Relaxed structures from a DFT study of interstitial H at the threading edge (a-type) dislocation in SiC (P63mc)

They can include metastable forms and reference structures, such as a clean host or a free molecule. Learned potentials proposed many of the starting structures, and made any amorphous part.

The defect in the perfect supercell (C240HSi240, charge -1), relaxed in r2SCAN:
481
Lattice="15.3883 -15.992 0 15.3883 15.992 0 0 0 10.0766" pbc="T T T"
Si 6.161 -5.328 0
Si 4.616 -2.665 0
Si 13.85 2.67 -0.001
Si 12.322 5.344 0
Si 15.393 5.328 0.002
Si 18.47 5.328 0.001
Si 13.888 8.03 0.042
Si 16.948 7.987 0
Si 20.013 7.999 0.001
Si 15.381 10.616 0.042
Si 18.474 10.662 0.003
Si 16.924 13.314 0
Si 12.942 10.299 0.269
C 13.849 -13.324 1.883
C 16.927 -13.325 1.885
C 12.312 -10.659 1.884
C 15.388 -10.66 1.884
C 18.464 -10.66 1.884
C 7.7 -7.994 1.887
C 10.774 -7.993 1.885
C 13.849 -7.994 1.884
C 16.924 -7.995 1.883
C 20 -7.995 1.882
C 23.078 -7.995 1.88
C 6.165 -5.329 1.889
C 9.237 -5.328 1.887
C 12.311 -5.328 1.885
C 15.385 -5.329 1.884
C 18.458 -5.329 1.882
C 21.531 -5.328 1.879
C 24.607 -5.327 1.874
C 4.619 -2.663 1.889
C 7.696 -2.663 1.887
C 10.772 -2.662 1.886
C 13.848 -2.663 1.885
C 16.923 -2.663 1.884
C 19.999 -2.663 1.881
C 23.074 -2.66 1.877
C 26.152 -2.653 1.874
C 0 0.002 1.886
C 3.079 0.004 1.887
C 6.155 0.003 1.887
C 9.232 0.002 1.887
C 12.31 0.003 1.887
C 15.387 0.001 1.886
C 18.465 0 1.884
C 21.54 0.004 1.882
C 24.615 0.011 1.88
C 27.698 0.005 1.88
C 4.616 2.668 1.885
C 7.693 2.668 1.886
C 10.77 2.666 1.887
C 13.85 2.666 1.889
C 16.932 2.661 1.888
C 20.007 2.666 1.886
C 23.081 2.671 1.883
C 26.16 2.67 1.883
C 6.154 5.333 1.884
C 9.232 5.333 1.886
C 12.308 5.326 1.889
C 15.402 5.318 1.891
C 18.474 5.328 1.889
C 21.548 5.333 1.886
C 24.623 5.334 1.885
C 13.867 7.941 1.93
C 10.776 8 1.887
C 16.939 7.992 1.894
C 20.015 7.996 1.889
C 15.447 10.677 1.93
C 18.487 10.66 1.892
C 13.85 13.323 1.887
C 16.932 13.334 1.889
C 12.295 10.672 1.965
Si 15.387 -14.217 2.515
Si 13.849 -11.55 2.515
Si 16.927 -11.55 2.515
Si 9.235 -8.882 2.517
Si 12.311 -8.883 2.516
Si 15.387 -8.884 2.515
Si 18.464 -8.884 2.514
Si 21.543 -8.882 2.513
Si 7.698 -6.217 2.518
Si 10.773 -6.217 2.517
Si 13.848 -6.217 2.516
Si 16.923 -6.218 2.514
Si 19.998 -6.218 2.513
Si 23.074 -6.218 2.506
Si 6.156 -3.552 2.519
Si 9.233 -3.551 2.517
Si 12.309 -3.551 2.516
Si 15.386 -3.551 2.515
Si 18.462 -3.552 2.513
Si 21.539 -3.552 2.51
Si 24.619 -3.551 2.504
Si 1.54 -0.889 2.517
Si 4.616 -0.888 2.518
Si 7.694 -0.886 2.518
Si 10.771 -0.884 2.517
Si 13.848 -0.885 2.517
Si 16.925 -0.886 2.515
Si 20.003 -0.887 2.513
Si 23.08 -0.884 2.51
Si 26.156 -0.881 2.506
Si 29.237 -0.892 2.513
Si 3.078 1.778 2.517
Si 6.155 1.779 2.517
Si 9.233 1.78 2.518
Si 12.311 1.782 2.518
Si 15.389 1.78 2.518
Si 18.467 1.777 2.517
Si 21.544 1.78 2.514
Si 24.619 1.783 2.513
Si 27.699 1.777 2.513
Si 4.617 4.444 2.515
Si 7.696 4.447 2.516
Si 10.774 4.446 2.517
Si 13.853 4.449 2.52
Si 16.934 4.439 2.519
Si 20.008 4.444 2.518
Si 23.083 4.446 2.516
Si 26.161 4.444 2.515
Si 9.236 7.113 2.513
Si 12.322 7.101 2.53
Si 15.4 7.09 2.536
Si 18.473 7.107 2.52
Si 21.547 7.11 2.519
Si 10.767 9.782 2.516
Si 13.885 9.755 2.471
Si 16.95 9.776 2.536
Si 20.014 9.774 2.52
Si 12.303 12.44 2.516
Si 15.402 12.435 2.53
Si 18.465 12.436 2.52
C 15.388 -14.213 4.41
C 13.849 -11.548 4.41
C 16.926 -11.549 4.41
C 9.236 -8.882 4.411
C 12.311 -8.882 4.41
C 15.386 -8.883 4.41
C 18.462 -8.883 4.409
C 21.539 -8.883 4.408
C 7.698 -6.217 4.413
C 10.773 -6.217 4.411
C 13.848 -6.217 4.41
C 16.922 -6.218 4.409
C 19.997 -6.218 4.407
C 23.071 -6.219 4.398
C 6.157 -3.552 4.414
C 9.233 -3.551 4.412
C 12.31 -3.551 4.411
C 15.386 -3.552 4.41
C 18.462 -3.552 4.408
C 21.538 -3.552 4.405
C 24.616 -3.549 4.399
C 1.539 -0.888 4.413
C 4.616 -0.887 4.413
C 7.694 -0.886 4.413
C 10.771 -0.885 4.412
C 13.848 -0.886 4.412
C 16.925 -0.886 4.41
C 20.003 -0.887 4.408
C 23.08 -0.884 4.405
C 26.156 -0.877 4.399
C 29.236 -0.884 4.408
C 3.077 1.778 4.412
C 6.155 1.779 4.412
C 9.233 1.78 4.412
C 12.311 1.78 4.413
C 15.389 1.779 4.413
C 18.468 1.777 4.412
C 21.545 1.779 4.409
C 24.62 1.784 4.407
C 27.698 1.781 4.408
C 4.615 4.444 4.41
C 7.693 4.444 4.411
C 10.772 4.445 4.413
C 13.852 4.446 4.416
C 16.933 4.44 4.415
C 20.01 4.442 4.412
C 23.085 4.446 4.41
C 26.161 4.446 4.409
C 9.229 7.11 4.408
C 12.309 7.11 4.422
C 15.403 7.103 4.427
C 18.478 7.104 4.413
C 21.55 7.109 4.413
C 10.763 9.774 4.412
C 13.862 9.768 4.416
C 16.941 9.767 4.427
C 20.012 9.773 4.416
C 12.307 12.447 4.412
C 15.388 12.442 4.422
C 18.467 12.438 4.416
Si 13.849 -13.326 5.033
Si 16.926 -13.327 5.034
Si 12.311 -10.66 5.033
Si 15.388 -10.661 5.033
Si 18.465 -10.661 5.033
Si 7.697 -7.994 5.036
Si 10.773 -7.994 5.035
Si 13.849 -7.994 5.034
Si 16.925 -7.995 5.033
Si 20.002 -7.995 5.032
Si 23.08 -7.993 5.03
Si 6.157 -5.329 5.038
Si 9.234 -5.328 5.036
Si 12.31 -5.328 5.035
Si 15.385 -5.329 5.033
Si 18.461 -5.329 5.032
Si 21.538 -5.33 5.027
Si 24.612 -5.331 5.019
Si 4.614 -2.666 5.038
Si 7.693 -2.663 5.037
Si 10.771 -2.662 5.036
Si 13.848 -2.662 5.035
Si 16.925 -2.663 5.033
Si 20.002 -2.664 5.031
Si 23.081 -2.663 5.026
Si 26.157 -2.656 5.019
Si -0.002 -0.001 5.034
Si 3.075 -0.001 5.037
Si 6.154 0.002 5.036
Si 9.232 0.004 5.036
Si 12.31 0.005 5.036
Si 15.387 0.004 5.035
Si 18.465 0.002 5.034
Si 21.543 0.003 5.031
Si 24.62 0.006 5.027
Si 27.698 0.002 5.03
Si 4.615 2.667 5.035
Si 7.694 2.669 5.035
Si 10.772 2.671 5.037
Si 13.85 2.672 5.038
Si 16.929 2.668 5.037
Si 20.006 2.667 5.035
Si 23.082 2.67 5.033
Si 26.16 2.668 5.032
Si 6.155 5.333 5.033
Si 9.234 5.336 5.035
Si 12.313 5.339 5.043
Si 15.393 5.333 5.044
Si 18.471 5.331 5.038
Si 21.546 5.333 5.036
Si 24.623 5.333 5.034
Si 10.77 8 5.036
Si 13.858 8.003 5.041
Si 16.939 7.992 5.043
Si 20.01 7.997 5.038
Si 12.319 10.659 5.03
Si 15.389 10.654 5.041
Si 18.469 10.66 5.045
Si 13.847 13.328 5.036
Si 16.924 13.324 5.043
C 13.848 -13.325 6.922
C 16.926 -13.326 6.923
C 12.311 -10.659 6.922
C 15.387 -10.66 6.922
C 18.464 -10.66 6.922
C 7.698 -7.993 6.925
C 10.773 -7.993 6.923
C 13.848 -7.994 6.923
C 16.924 -7.995 6.922
C 20 -7.995 6.92
C 23.077 -7.992 6.919
C 6.159 -5.328 6.927
C 9.235 -5.328 6.925
C 12.31 -5.328 6.923
C 15.384 -5.329 6.922
C 18.458 -5.329 6.92
C 21.529 -5.329 6.915
C 24.595 -5.328 6.897
C 4.617 -2.664 6.927
C 7.695 -2.662 6.926
C 10.771 -2.662 6.924
C 13.847 -2.663 6.923
C 16.923 -2.663 6.922
C 19.998 -2.663 6.92
C 23.073 -2.659 6.916
C 26.146 -2.643 6.897
C -0.001 0.001 6.923
C 3.077 0.001 6.926
C 6.155 0.002 6.925
C 9.233 0.003 6.925
C 12.31 0.003 6.925
C 15.386 0.003 6.924
C 18.464 0.002 6.922
C 21.54 0.005 6.92
C 24.615 0.012 6.915
C 27.695 0.004 6.919
C 4.616 2.667 6.924
C 7.694 2.668 6.924
C 10.772 2.669 6.926
C 13.85 2.668 6.926
C 16.928 2.666 6.926
C 20.005 2.667 6.923
C 23.081 2.672 6.921
C 26.159 2.67 6.921
C 6.154 5.333 6.922
C 9.232 5.334 6.924
C 12.313 5.335 6.931
C 15.392 5.331 6.931
C 18.471 5.33 6.926
C 21.546 5.334 6.924
C 24.623 5.334 6.923
C 10.767 8 6.921
C 13.853 7.998 6.929
C 16.941 7.991 6.923
C 20.012 7.997 6.927
C 12.294 10.673 6.937
C 15.39 10.661 6.929
C 18.471 10.662 6.932
C 13.846 13.332 6.921
C 16.927 13.326 6.931
Si 21.539 -7.105 7.55
Si 19.995 -4.44 7.55
Si 23.066 -4.438 7.544
Si 26.121 -4.418 7.51
Si 21.537 -1.772 7.55
Si 24.611 -1.763 7.544
Si 27.693 -1.778 7.548
Si 9.232 8.892 7.548
Si 12.31 -12.437 7.553
Si 15.387 -12.438 7.553
Si 18.465 -12.438 7.554
Si 10.772 -9.77 7.554
Si 13.849 -9.772 7.553
Si 16.926 -9.772 7.553
Si 20.003 -9.771 7.553
Si 9.234 -7.105 7.556
Si 12.31 -7.105 7.554
Si 15.386 -7.106 7.553
Si 18.462 -7.106 7.552
Si 4.617 -4.442 7.561
Si 7.695 -4.439 7.557
Si 10.771 -4.439 7.555
Si 13.847 -4.439 7.554
Si 16.922 -4.44 7.553
Si 3.074 -1.779 7.56
Si 6.154 -1.775 7.557
Si 9.232 -1.773 7.556
Si 12.309 -1.772 7.555
Si 15.385 -1.773 7.554
Si 18.462 -1.774 7.553
Si 1.537 0.887 7.555
Si 4.615 0.889 7.556
Si 7.693 0.892 7.556
Si 10.771 0.894 7.556
Si 13.848 0.894 7.556
Si 16.926 0.892 7.556
Si 20.002 0.892 7.553
Si 23.078 0.897 7.551
Si 26.157 0.892 7.55
Si 29.236 0.887 7.553
Si 6.155 3.556 7.554
Si 9.234 3.559 7.556
Si 12.312 3.562 7.56
Si 15.389 3.558 7.561
Si 18.467 3.556 7.557
Si 21.543 3.559 7.554
Si 24.621 3.558 7.553
Si 7.695 6.224 7.553
Si 10.774 6.227 7.559
Si 13.855 6.227 7.575
Si 16.931 6.22 7.562
Si 20.007 6.222 7.558
Si 23.084 6.222 7.555
Si 12.309 8.889 7.56
Si 15.401 8.88 7.558
Si 18.47 8.885 7.562
Si 21.546 8.887 7.558
Si 16.925 11.545 7.575
Si 13.846 11.552 7.56
Si 15.385 14.212 7.559
C 12.311 -12.435 9.447
C 15.388 -12.437 9.448
C 18.465 -12.437 9.449
C 10.773 -9.77 9.449
C 13.85 -9.771 9.448
C 16.925 -9.772 9.448
C 20.002 -9.772 9.447
C 12.311 -7.105 9.449
C 15.386 -7.105 9.448
C 18.46 -7.106 9.447
C 21.534 -7.105 9.445
C 10.773 -4.439 9.45
C 13.846 -4.439 9.449
C 16.918 -4.44 9.447
C 19.983 -4.438 9.444
C 23.03 -4.431 9.439
C 25.948 -4.319 9.365
C 12.309 -1.774 9.45
C 15.384 -1.774 9.449
C 18.458 -1.774 9.447
C 21.528 -1.768 9.444
C 27.686 -1.775 9.445
C 24.587 -1.736 9.44
C 1.539 0.89 9.45
C 16.926 0.888 9.45
C 20 0.892 9.448
C 23.07 0.906 9.445
C 26.155 0.896 9.445
C 29.236 0.889 9.447
C 6.155 3.556 9.449
C 21.541 3.561 9.449
C 24.62 3.559 9.448
C 7.693 6.223 9.447
C 23.085 6.223 9.45
C 12.306 8.82 9.427
C 9.225 8.897 9.445
C 15.442 8.856 9.433
C 13.905 11.589 9.427
C 9.237 -7.104 9.45
C 4.629 -4.44 9.454
C 7.7 -4.439 9.451
C 3.078 -1.776 9.454
C 6.157 -1.774 9.452
C 9.233 -1.773 9.451
C 4.616 0.891 9.45
C 7.694 0.891 9.45
C 10.771 0.892 9.451
C 13.848 0.891 9.451
C 15.393 3.547 9.454
C 9.232 3.556 9.45
C 12.311 3.557 9.454
C 18.469 3.551 9.451
C 10.77 6.223 9.453
C 13.868 6.214 9.464
C 16.939 6.209 9.456
C 20.01 6.221 9.452
C 18.484 8.883 9.456
C 21.553 8.887 9.452
C 16.944 11.54 9.464
C 15.387 14.218 9.453
H 11.437 11.16 9.741
Si 13.849 -13.328 10.071
Si 16.927 -13.327 10.073
Si 12.311 -10.66 10.072
Si 15.388 -10.661 10.072
Si 18.465 -10.661 10.072
Si 7.698 -7.993 10.075
Si 10.773 -7.993 10.073
Si 13.849 -7.994 10.072
Si 16.924 -7.995 10.071
Si 20.001 -7.995 10.07
Si 23.08 -7.99 10.069
Si 9.235 -5.327 10.074
Si 12.31 -5.328 10.073
Si 15.383 -5.328 10.072
Si 18.454 -5.328 10.07
Si 21.516 -5.326 10.067
Si 24.555 -5.319 10.065
Si 7.694 -2.662 10.075
Si 10.771 -2.661 10.074
Si 13.847 -2.662 10.073
Si 16.922 -2.662 10.071
Si 19.995 -2.662 10.069
Si 23.064 -2.654 10.064
Si 26.119 -2.613 10.065
Si 3.076 -0.002 10.075
Si 6.155 0.002 10.074
Si 9.233 0.004 10.074
Si 12.309 0.005 10.074
Si 15.386 0.004 10.073
Si 18.462 0.002 10.072
Si 21.537 0.007 10.069
Si 24.606 0.022 10.068
Si 27.695 0.001 10.069
Si 4.617 2.667 10.073
Si 7.695 2.669 10.074
Si 10.774 2.672 10.075
Si 16.928 2.665 10.075
Si 20.004 2.668 10.073
Si 23.077 2.675 10.071
Si 26.159 2.669 10.07
Si 6.156 5.334 10.071
Si 9.237 5.335 10.073
Si 21.544 5.335 10.074
Si 24.622 5.334 10.073
Si 10.773 8.006 10.073
Si 13.844 13.323 10.074
Si 15.389 15.988 10.073

The defect in the perfect supercell (C240HSi240, net moment 1 μB), relaxed in r2SCAN:
481
Lattice="15.3883 -15.992 0 15.3883 15.992 0 0 0 10.0766" pbc="T T T"
H 1.538 -0.889 0.648
C 13.847 -13.323 1.886
C 16.927 -13.325 1.887
C 12.309 -10.66 1.886
C 15.388 -10.659 1.886
C 18.466 -10.659 1.886
C 7.694 -7.997 1.886
C 10.772 -7.995 1.886
C 13.849 -7.995 1.886
C 16.927 -7.995 1.886
C 20.005 -7.995 1.886
C 6.156 -5.332 1.886
C 9.233 -5.331 1.886
C 12.311 -5.33 1.886
C 15.388 -5.33 1.886
C 18.466 -5.33 1.886
C 21.543 -5.33 1.886
C 24.62 -5.331 1.886
C 4.618 -2.666 1.887
C 7.696 -2.666 1.886
C 10.773 -2.665 1.886
C 13.85 -2.665 1.886
C 16.927 -2.665 1.886
C 20.004 -2.665 1.886
C 23.081 -2.665 1.886
C 26.158 -2.666 1.886
C 3.098 0.012 1.902
C 6.16 0 1.886
C 9.235 0 1.886
C 12.311 0 1.886
C 15.388 0 1.886
C 18.466 0 1.886
C 21.543 0 1.886
C 24.619 0 1.886
C 27.694 0 1.886
C 30.756 0.012 1.902
C 4.619 2.669 1.886
C 7.695 2.666 1.887
C 10.772 2.665 1.886
C 13.849 2.665 1.886
C 16.927 2.665 1.886
C 20.005 2.665 1.886
C 23.082 2.665 1.886
C 26.159 2.666 1.887
C 6.156 5.332 1.886
C 9.233 5.331 1.886
C 12.31 5.33 1.886
C 15.388 5.33 1.886
C 18.466 5.33 1.886
C 21.544 5.33 1.886
C 24.621 5.331 1.886
C 7.694 7.997 1.886
C 10.771 7.995 1.886
C 13.848 7.994 1.886
C 16.927 7.995 1.887
C 20.006 7.994 1.886
C 12.309 10.66 1.886
C 15.386 10.657 1.886
C 18.468 10.657 1.886
C 13.847 13.325 1.887
C 16.927 13.303 1.902
Si 15.385 -14.207 2.521
Si 13.848 -11.547 2.517
Si 16.927 -11.547 2.517
Si 9.233 -8.885 2.518
Si 12.31 -8.883 2.518
Si 15.388 -8.883 2.518
Si 18.466 -8.883 2.518
Si 21.544 -8.883 2.518
Si 7.695 -6.22 2.518
Si 10.772 -6.219 2.518
Si 13.849 -6.218 2.518
Si 16.927 -6.218 2.518
Si 20.005 -6.218 2.518
Si 23.082 -6.219 2.518
Si 6.158 -3.555 2.517
Si 9.234 -3.554 2.518
Si 12.311 -3.554 2.518
Si 15.388 -3.553 2.518
Si 18.466 -3.553 2.518
Si 21.543 -3.554 2.518
Si 24.62 -3.554 2.518
Si 1.539 -0.888 2.514
Si 4.625 -0.889 2.521
Si 7.697 -0.889 2.517
Si 10.773 -0.888 2.518
Si 13.85 -0.888 2.518
Si 16.927 -0.888 2.518
Si 20.004 -0.888 2.518
Si 23.081 -0.888 2.518
Si 26.157 -0.889 2.517
Si 29.229 -0.89 2.521
Si 3.081 1.785 2.521
Si 6.156 1.777 2.518
Si 9.233 1.777 2.518
Si 12.311 1.777 2.518
Si 15.388 1.777 2.518
Si 18.466 1.777 2.518
Si 21.543 1.777 2.518
Si 24.62 1.777 2.518
Si 27.698 1.777 2.518
Si 4.617 4.445 2.517
Si 7.694 4.443 2.518
Si 10.772 4.442 2.518
Si 13.849 4.442 2.518
Si 16.927 4.442 2.518
Si 20.005 4.442 2.518
Si 23.082 4.442 2.518
Si 26.16 4.443 2.518
Si 9.232 7.107 2.518
Si 12.31 7.107 2.518
Si 15.388 7.107 2.518
Si 18.466 7.107 2.518
Si 21.544 7.106 2.518
Si 10.77 9.772 2.518
Si 13.848 9.77 2.517
Si 16.927 9.772 2.518
Si 20.006 9.77 2.517
Si 12.308 12.437 2.517
Si 15.383 12.431 2.521
Si 18.471 12.431 2.521
C 15.388 -14.212 4.414
C 13.849 -11.549 4.412
C 16.927 -11.547 4.411
C 9.233 -8.885 4.412
C 12.31 -8.884 4.412
C 15.388 -8.883 4.412
C 18.466 -8.883 4.412
C 21.543 -8.884 4.412
C 7.695 -6.22 4.412
C 10.772 -6.219 4.412
C 13.85 -6.218 4.412
C 16.927 -6.218 4.412
C 20.004 -6.218 4.412
C 23.082 -6.219 4.412
C 6.158 -3.555 4.411
C 9.234 -3.554 4.412
C 12.311 -3.554 4.412
C 15.388 -3.553 4.412
C 18.466 -3.553 4.412
C 21.543 -3.554 4.412
C 24.62 -3.554 4.412
C 1.539 -0.889 4.415
C 4.619 -0.89 4.414
C 7.695 -0.889 4.412
C 10.772 -0.888 4.412
C 13.85 -0.888 4.412
C 16.927 -0.888 4.412
C 20.004 -0.888 4.412
C 23.081 -0.888 4.412
C 26.159 -0.889 4.412
C 29.235 -0.89 4.414
C 3.077 1.78 4.414
C 6.155 1.777 4.412
C 9.233 1.777 4.412
C 12.311 1.777 4.412
C 15.388 1.777 4.412
C 18.466 1.777 4.412
C 21.543 1.777 4.412
C 24.621 1.777 4.412
C 27.699 1.777 4.412
C 4.617 4.444 4.412
C 7.694 4.442 4.412
C 10.771 4.442 4.412
C 13.849 4.442 4.412
C 16.927 4.442 4.412
C 20.005 4.442 4.412
C 23.082 4.442 4.412
C 26.16 4.442 4.412
C 9.232 7.107 4.412
C 12.31 7.107 4.412
C 15.388 7.107 4.412
C 18.466 7.107 4.412
C 21.544 7.107 4.412
C 10.771 9.772 4.412
C 13.848 9.772 4.412
C 16.927 9.773 4.412
C 20.006 9.772 4.412
C 12.308 12.437 4.411
C 15.385 12.437 4.414
C 18.468 12.437 4.414
Si 13.849 -13.325 5.037
Si 16.927 -13.323 5.035
Si 12.31 -10.661 5.036
Si 15.388 -10.66 5.036
Si 18.466 -10.66 5.036
Si 7.695 -7.997 5.036
Si 10.772 -7.996 5.036
Si 13.849 -7.995 5.036
Si 16.927 -7.995 5.036
Si 20.005 -7.995 5.036
Si 6.156 -5.332 5.036
Si 9.233 -5.331 5.036
Si 12.311 -5.33 5.036
Si 15.388 -5.33 5.036
Si 18.466 -5.33 5.036
Si 21.543 -5.33 5.036
Si 24.62 -5.331 5.036
Si 4.619 -2.667 5.035
Si 7.696 -2.666 5.036
Si 10.772 -2.665 5.036
Si 13.85 -2.665 5.036
Si 16.927 -2.665 5.036
Si 20.004 -2.665 5.036
Si 23.081 -2.665 5.036
Si 26.158 -2.666 5.036
Si -0.001 0.001 5.034
Si 3.078 0 5.034
Si 6.157 0 5.037
Si 9.234 0 5.036
Si 12.311 0 5.036
Si 15.388 0 5.036
Si 18.466 0 5.036
Si 21.543 0 5.036
Si 24.62 0 5.036
Si 27.697 0 5.037
Si 4.617 2.667 5.037
Si 7.694 2.665 5.036
Si 10.772 2.665 5.036
Si 13.849 2.665 5.036
Si 16.927 2.665 5.036
Si 20.005 2.665 5.036
Si 23.082 2.665 5.036
Si 26.16 2.665 5.036
Si 6.155 5.331 5.036
Si 9.233 5.331 5.036
Si 12.31 5.33 5.036
Si 15.388 5.33 5.036
Si 18.466 5.33 5.036
Si 21.544 5.33 5.036
Si 24.621 5.331 5.036
Si 7.694 7.996 5.036
Si 10.771 7.995 5.036
Si 13.849 7.995 5.036
Si 16.927 7.995 5.036
Si 20.005 7.995 5.036
Si 12.309 10.66 5.036
Si 15.387 10.66 5.037
Si 18.467 10.66 5.037
Si 13.846 13.325 5.035
Si 16.927 13.326 5.034
C 13.849 -13.326 6.925
C 16.927 -13.322 6.922
C 12.31 -10.661 6.925
C 15.388 -10.66 6.925
C 18.466 -10.66 6.925
C 7.694 -7.997 6.925
C 10.772 -7.996 6.925
C 13.849 -7.995 6.925
C 16.927 -7.995 6.925
C 20.005 -7.995 6.925
C 6.156 -5.332 6.925
C 9.233 -5.331 6.925
C 12.311 -5.33 6.925
C 15.388 -5.33 6.925
C 18.466 -5.33 6.925
C 21.543 -5.33 6.925
C 24.62 -5.331 6.925
C 4.62 -2.667 6.922
C 7.695 -2.666 6.924
C 10.772 -2.665 6.925
C 13.85 -2.665 6.925
C 16.927 -2.665 6.925
C 20.004 -2.665 6.925
C 23.081 -2.665 6.925
C 26.159 -2.666 6.925
C -0.001 0.001 6.922
C 3.079 0.001 6.922
C 6.156 0 6.925
C 9.233 0 6.925
C 12.311 0 6.925
C 15.388 0 6.925
C 18.466 0 6.925
C 21.543 0 6.925
C 24.62 0 6.925
C 27.698 0 6.925
C 4.617 2.666 6.925
C 7.694 2.665 6.925
C 10.772 2.665 6.925
C 13.849 2.665 6.925
C 16.927 2.665 6.925
C 20.005 2.665 6.925
C 23.082 2.665 6.925
C 26.16 2.665 6.925
C 6.155 5.331 6.925
C 9.233 5.331 6.925
C 12.31 5.33 6.925
C 15.388 5.33 6.925
C 18.466 5.33 6.925
C 21.544 5.33 6.925
C 24.621 5.331 6.925
C 7.694 7.996 6.925
C 10.771 7.996 6.925
C 13.849 7.995 6.925
C 16.927 7.995 6.925
C 20.005 7.995 6.925
C 12.309 10.66 6.925
C 15.388 10.66 6.925
C 18.466 10.66 6.925
C 13.846 13.324 6.922
C 16.927 13.325 6.922
Si 3.08 -1.778 7.547
Si 1.539 0.891 7.547
Si 15.386 14.214 7.547
Si 12.31 -12.438 7.556
Si 15.387 -12.437 7.556
Si 18.466 -12.437 7.556
Si 10.771 -9.773 7.556
Si 13.849 -9.772 7.556
Si 16.927 -9.772 7.556
Si 20.005 -9.772 7.556
Si 9.233 -7.108 7.556
Si 12.31 -7.107 7.556
Si 15.388 -7.107 7.556
Si 18.466 -7.107 7.556
Si 21.544 -7.107 7.556
Si 4.617 -4.444 7.556
Si 7.695 -4.443 7.556
Si 10.772 -4.442 7.556
Si 13.849 -4.442 7.556
Si 16.927 -4.442 7.556
Si 20.004 -4.442 7.556
Si 23.082 -4.442 7.556
Si 26.159 -4.443 7.556
Si 6.157 -1.777 7.556
Si 9.234 -1.777 7.556
Si 12.311 -1.777 7.556
Si 15.388 -1.777 7.556
Si 18.466 -1.777 7.556
Si 21.543 -1.777 7.556
Si 24.62 -1.777 7.556
Si 27.697 -1.777 7.556
Si 4.617 0.889 7.556
Si 7.695 0.889 7.556
Si 10.772 0.888 7.556
Si 13.85 0.888 7.556
Si 16.927 0.888 7.556
Si 20.004 0.889 7.556
Si 23.082 0.888 7.556
Si 26.159 0.889 7.556
Si 29.237 0.889 7.556
Si 6.156 3.554 7.556
Si 9.233 3.554 7.556
Si 12.31 3.554 7.556
Si 15.388 3.554 7.556
Si 18.466 3.554 7.556
Si 21.543 3.554 7.556
Si 24.621 3.554 7.556
Si 7.694 6.219 7.556
Si 10.771 6.219 7.556
Si 13.849 6.218 7.556
Si 16.927 6.219 7.556
Si 20.005 6.219 7.556
Si 23.082 6.219 7.556
Si 9.233 8.884 7.556
Si 12.31 8.884 7.556
Si 15.388 8.883 7.556
Si 18.466 8.883 7.556
Si 21.544 8.884 7.556
Si 13.848 11.548 7.556
Si 16.927 11.549 7.556
C 3.095 -1.787 9.435
C 1.539 0.909 9.435
C 4.62 0.89 9.45
C 29.234 0.89 9.45
C 16.927 11.546 9.45
C 15.37 14.205 9.435
C 12.309 -12.437 9.451
C 15.386 -12.435 9.45
C 18.467 -12.435 9.45
C 10.771 -9.772 9.45
C 13.848 -9.771 9.45
C 16.927 -9.771 9.45
C 20.006 -9.771 9.45
C 9.233 -7.108 9.45
C 12.31 -7.107 9.45
C 15.388 -7.107 9.45
C 18.466 -7.107 9.45
C 21.544 -7.107 9.45
C 4.619 -4.446 9.45
C 7.695 -4.443 9.45
C 10.772 -4.442 9.45
C 13.849 -4.442 9.45
C 16.927 -4.442 9.45
C 20.004 -4.442 9.45
C 23.082 -4.442 9.45
C 26.159 -4.443 9.45
C 6.159 -1.777 9.45
C 9.235 -1.777 9.45
C 12.311 -1.777 9.45
C 15.388 -1.777 9.45
C 18.465 -1.777 9.45
C 21.543 -1.777 9.45
C 24.619 -1.777 9.45
C 27.695 -1.777 9.45
C 7.696 0.889 9.45
C 10.773 0.889 9.45
C 13.85 0.888 9.45
C 16.927 0.888 9.45
C 20.004 0.888 9.45
C 23.081 0.889 9.45
C 26.158 0.889 9.451
C 6.156 3.555 9.451
C 9.233 3.554 9.45
C 12.311 3.553 9.45
C 15.388 3.553 9.45
C 18.466 3.553 9.45
C 21.543 3.553 9.45
C 24.621 3.554 9.45
C 7.694 6.22 9.45
C 10.772 6.219 9.45
C 13.849 6.218 9.45
C 16.927 6.218 9.45
C 20.005 6.218 9.45
C 23.082 6.219 9.45
C 9.233 8.884 9.45
C 12.31 8.883 9.45
C 15.388 8.883 9.451
C 18.466 8.883 9.451
C 21.544 8.883 9.45
C 13.847 11.546 9.45
Si 13.848 -13.325 10.074
Si 16.927 -13.318 10.074
Si 12.31 -10.66 10.074
Si 15.387 -10.659 10.074
Si 18.467 -10.659 10.074
Si 7.694 -7.997 10.074
Si 10.772 -7.996 10.074
Si 13.849 -7.995 10.074
Si 16.927 -7.995 10.074
Si 20.005 -7.995 10.074
Si 6.157 -5.333 10.074
Si 9.233 -5.331 10.074
Si 12.311 -5.33 10.074
Si 15.388 -5.33 10.074
Si 18.466 -5.33 10.074
Si 21.543 -5.33 10.074
Si 24.62 -5.331 10.074
Si 4.624 -2.67 10.074
Si 7.697 -2.666 10.074
Si 10.773 -2.665 10.074
Si 13.85 -2.665 10.074
Si 16.927 -2.665 10.074
Si 20.004 -2.665 10.074
Si 23.081 -2.665 10.074
Si 26.157 -2.666 10.074
Si 0.002 -0.001 10.075
Si 3.075 -0.001 10.075
Si 6.157 0 10.074
Si 9.234 0 10.074
Si 12.311 0 10.074
Si 15.388 0 10.074
Si 18.466 0 10.074
Si 21.543 0 10.074
Si 24.62 0 10.074
Si 27.697 0 10.074
Si 4.617 2.667 10.074
Si 7.695 2.666 10.074
Si 10.772 2.665 10.074
Si 13.849 2.665 10.074
Si 16.927 2.665 10.074
Si 20.004 2.665 10.074
Si 23.082 2.665 10.074
Si 26.159 2.666 10.074
Si 6.156 5.332 10.074
Si 9.233 5.331 10.074
Si 12.31 5.33 10.074
Si 15.388 5.33 10.074
Si 18.466 5.33 10.074
Si 21.544 5.33 10.074
Si 24.621 5.331 10.074
Si 7.694 7.996 10.074
Si 10.771 7.995 10.074
Si 13.849 7.995 10.074
Si 16.927 7.995 10.074
Si 20.005 7.995 10.074
Si 12.309 10.659 10.074
Si 15.388 10.66 10.074
Si 18.466 10.66 10.074
Si 13.842 13.322 10.074
Si 16.927 13.329 10.075
